Relaxed structures: P63/mmc Sr(0001) on Fm-3m LiF(100)

6 cells of Sr(0001) on 12 of LiF(100), with [11-20] along [011]; the film is strained by +3.2% and −3.7% in the plane and +0.0% along its normal. The learned potential PET-MAD placed the film on the substrate, for up to three pairs of terminations. DFT then relaxed up to 6 Å on each side of the interface, with the rest of the substrate held and the rest of the film rigid, and the same atoms of each slab alone.

The interface (F108Li108Sr24), relaxed in r2SCAN+rVV10:
240
Lattice="-8.4139 0 0 -2.8046 -11.2186 0 0 0 43.2" pbc="T T F"
F -9.812 -9.817 6.909
F -7.007 -9.817 6.909
F -4.202 -9.817 6.909
F -9.812 -7.012 6.909
F -7.007 -7.012 6.909
F -4.202 -7.012 6.909
F -7.007 -4.207 6.909
F -4.202 -4.207 6.909
F -1.398 -4.207 6.909
F -7.007 -1.403 6.909
F -4.202 -1.403 6.909
F -1.398 -1.403 6.909
Li -8.412 -8.416 6.991
Li -5.608 -8.416 6.991
Li -2.803 -8.416 6.991
Li -8.412 -5.611 6.991
Li -5.608 -5.611 6.991
Li -2.803 -5.611 6.991
Li -8.412 -2.807 6.991
Li -5.608 -2.807 6.991
Li -2.803 -2.807 6.991
Li -8.412 -0.002 6.991
Li -5.608 -0.002 6.991
Li -2.803 -0.002 6.991
Li -9.812 -9.815 8.924
Li -7.007 -9.815 8.924
Li -4.203 -9.815 8.924
F -8.411 -8.415 8.935
F -5.607 -8.415 8.935
F -2.802 -8.415 8.935
Li -9.812 -7.01 8.924
Li -7.007 -7.01 8.924
Li -4.203 -7.01 8.924
F -8.411 -5.61 8.935
F -5.607 -5.61 8.935
F -2.802 -5.61 8.935
Li -7.007 -4.205 8.924
Li -4.203 -4.205 8.924
Li -1.398 -4.205 8.924
F -8.411 -2.805 8.935
F -5.607 -2.805 8.935
F -2.802 -2.805 8.935
Li -7.007 -1.401 8.924
Li -4.203 -1.401 8.924
Li -1.398 -1.401 8.924
F -8.411 -0.001 8.935
F -5.607 -0.001 8.935
F -2.802 -0.001 8.935
F -9.816 -9.816 10.924
F -7.012 -9.816 10.924
F -4.207 -9.816 10.924
Li -8.414 -8.414 10.924
Li -5.609 -8.414 10.924
Li -2.805 -8.414 10.924
F -9.816 -7.012 10.924
F -7.012 -7.012 10.924
F -4.207 -7.012 10.924
Li -8.414 -5.609 10.924
Li -5.609 -5.609 10.924
Li -2.805 -5.609 10.924
F -7.012 -4.207 10.924
F -4.207 -4.207 10.924
F -1.402 -4.207 10.924
Li -8.414 -2.805 10.924
Li -5.609 -2.805 10.924
Li -2.805 -2.805 10.924
F -7.012 -1.402 10.924
F -4.207 -1.402 10.924
F -1.402 -1.402 10.924
Li -5.609 0 10.924
Li -2.805 0 10.924
Li 0 0 10.924
Li -9.816 -9.816 12.907
Li -7.012 -9.816 12.907
Li -4.207 -9.816 12.907
F -8.414 -8.414 12.907
F -5.609 -8.414 12.907
F -2.805 -8.414 12.907
Li -9.816 -7.012 12.907
Li -7.012 -7.012 12.907
Li -4.207 -7.012 12.907
F -8.414 -5.609 12.907
F -5.609 -5.609 12.907
F -2.805 -5.609 12.907
Li -7.012 -4.207 12.907
Li -4.207 -4.207 12.907
Li -1.402 -4.207 12.907
F -8.414 -2.805 12.907
F -5.609 -2.805 12.907
F -2.805 -2.805 12.907
Li -7.012 -1.402 12.907
Li -4.207 -1.402 12.907
Li -1.402 -1.402 12.907
F -5.609 0 12.907
F -2.805 0 12.907
F 0 0 12.907
F -9.816 -9.816 14.89
F -7.012 -9.816 14.89
F -4.207 -9.816 14.89
Li -8.414 -8.414 14.89
Li -5.609 -8.414 14.89
Li -2.805 -8.414 14.89
F -9.816 -7.012 14.89
F -7.012 -7.012 14.89
F -4.207 -7.012 14.89
Li -8.414 -5.609 14.89
Li -5.609 -5.609 14.89
Li -2.805 -5.609 14.89
F -7.012 -4.207 14.89
F -4.207 -4.207 14.89
F -1.402 -4.207 14.89
Li -8.414 -2.805 14.89
Li -5.609 -2.805 14.89
Li -2.805 -2.805 14.89
F -7.012 -1.402 14.89
F -4.207 -1.402 14.89
F -1.402 -1.402 14.89
Li -5.609 0 14.89
Li -2.805 0 14.89
Li 0 0 14.89
Li -9.816 -9.816 16.874
Li -7.012 -9.816 16.874
Li -4.207 -9.816 16.874
F -8.414 -8.414 16.874
F -5.609 -8.414 16.874
F -2.805 -8.414 16.874
Li -9.816 -7.012 16.874
Li -7.012 -7.012 16.874
Li -4.207 -7.012 16.874
F -8.414 -5.609 16.874
F -5.609 -5.609 16.874
F -2.805 -5.609 16.874
Li -7.012 -4.207 16.874
Li -4.207 -4.207 16.874
Li -1.402 -4.207 16.874
F -8.414 -2.805 16.874
F -5.609 -2.805 16.874
F -2.805 -2.805 16.874
Li -7.012 -1.402 16.874
Li -4.207 -1.402 16.874
Li -1.402 -1.402 16.874
F -5.609 0 16.874
F -2.805 0 16.874
F 0 0 16.874
F -9.817 -9.813 18.853
F -7.012 -9.815 18.854
F -4.208 -9.813 18.854
Li -8.414 -8.407 18.859
Li -5.611 -8.408 18.861
Li -2.804 -8.405 18.866
F -9.815 -7.005 18.87
F -7.013 -7.003 18.866
F -4.208 -7.005 18.87
Li -8.416 -5.605 18.878
Li -5.609 -5.607 18.875
Li -2.804 -5.609 18.878
F -7.011 -4.209 18.875
F -4.208 -4.21 18.871
F -1.405 -4.21 18.875
Li -8.415 -2.814 18.872
Li -5.609 -2.81 18.871
Li -2.806 -2.811 18.87
F -7.013 -1.411 18.86
F -4.208 -1.408 18.863
F -1.401 -1.41 18.859
Li -5.611 -0.004 18.857
Li -2.804 -0.003 18.857
Li 0 -0.003 18.851
Li -9.82 -9.81 20.825
Li -7.011 -9.826 20.83
Li -4.205 -9.809 20.832
F -8.413 -8.411 20.826
F -5.609 -8.41 20.833
F -2.807 -8.403 20.843
Li -7.015 -1.412 20.847
Li -1.399 -1.409 20.841
F -5.609 -0.004 20.821
F -2.807 -0.002 20.823
F -0.001 -0.001 20.806
Li -9.814 -7.008 20.884
Li -7.016 -7 20.864
Li -4.206 -7.018 20.874
F -8.414 -5.592 20.89
F -5.612 -5.604 20.875
F -2.805 -5.616 20.881
Li -7.014 -4.205 20.888
Li -4.207 -4.21 20.879
Li -1.405 -4.211 20.899
F -8.413 -2.825 20.87
F -5.613 -2.81 20.863
F -2.807 -2.806 20.853
Li -4.21 -1.394 20.853
Li -2.805 -11.209 22.72
Li -8.397 -8.445 22.749
Li -8.445 -11.204 22.769
Li -5.582 -11.204 22.773
F -9.817 -9.823 22.784
F -7.016 -9.83 22.808
F -4.204 -9.82 22.797
Li -5.637 -8.447 22.768
Li -2.792 -8.447 22.83
F -7.014 -7.024 22.826
Li -5.601 -5.624 22.842
F -4.203 -4.199 22.845
Li -5.592 -2.768 22.823
Li -2.816 -2.768 22.793
F -7.021 -1.391 22.807
F -1.399 -1.387 22.799
F -9.8 -7.035 22.883
F -4.224 -7.047 22.925
Li -8.414 -5.62 22.896
Li -2.819 -5.633 22.857
F -1.431 -4.195 22.942
Li -8.428 -2.772 22.862
F -4.207 -1.367 22.87
F -6.992 -4.191 23.01
Sr -6.573 -4.009 26.207
Sr -8.914 -7.725 26.334
Sr -4.668 -7.695 26.25
Sr -2.306 -3.998 26.258
Sr -4.224 -0.291 26.266
Sr -8.434 -0.246 26.454
Sr -6.622 -9.15 29.641
Sr -4.285 -5.391 29.637
Sr -2.425 -9.116 29.712
Sr -8.483 -5.387 29.659
Sr -6.163 -1.668 29.674
Sr -1.974 -1.677 29.701
Sr -8.882 -7.763 33.099
Sr -4.675 -7.763 33.099
Sr -6.545 -4.024 33.099
Sr -2.338 -4.024 33.099
Sr -8.415 -0.284 33.099
Sr -4.208 -0.284 33.099
Sr -6.689 -9.081 36.521
Sr -2.482 -9.081 36.521
Sr -8.559 -5.341 36.521
Sr -4.352 -5.341 36.521
Sr -6.221 -1.602 36.521
Sr -2.014 -1.602 36.521

The strained slab of P63/mmc Sr(0001) alone (Sr24), relaxed in r2SCAN+rVV10:
24
Lattice="-8.4139 0 0 -2.8046 -11.2186 0 0 0 24" pbc="T T F"
Sr -8.918 -7.743 6.82
Sr -4.709 -7.743 6.827
Sr -6.576 -4.006 6.811
Sr -2.369 -4 6.826
Sr -8.449 -0.266 6.823
Sr -4.242 -0.264 6.826
Sr -8.552 -5.344 10.248
Sr -6.22 -1.609 10.249
Sr -6.685 -9.083 10.253
Sr -2.474 -9.085 10.252
Sr -4.341 -5.345 10.253
Sr -2.011 -1.603 10.255
Sr -8.977 -7.684 13.767
Sr -4.77 -7.684 13.767
Sr -6.639 -3.945 13.767
Sr -2.433 -3.945 13.767
Sr -4.302 -0.205 13.767
Sr -0.095 -0.205 13.767
Sr -6.784 -9.002 17.189
Sr -2.577 -9.002 17.189
Sr -8.653 -5.262 17.189
Sr -4.446 -5.262 17.189
Sr -6.316 -1.523 17.189
Sr -2.109 -1.523 17.189
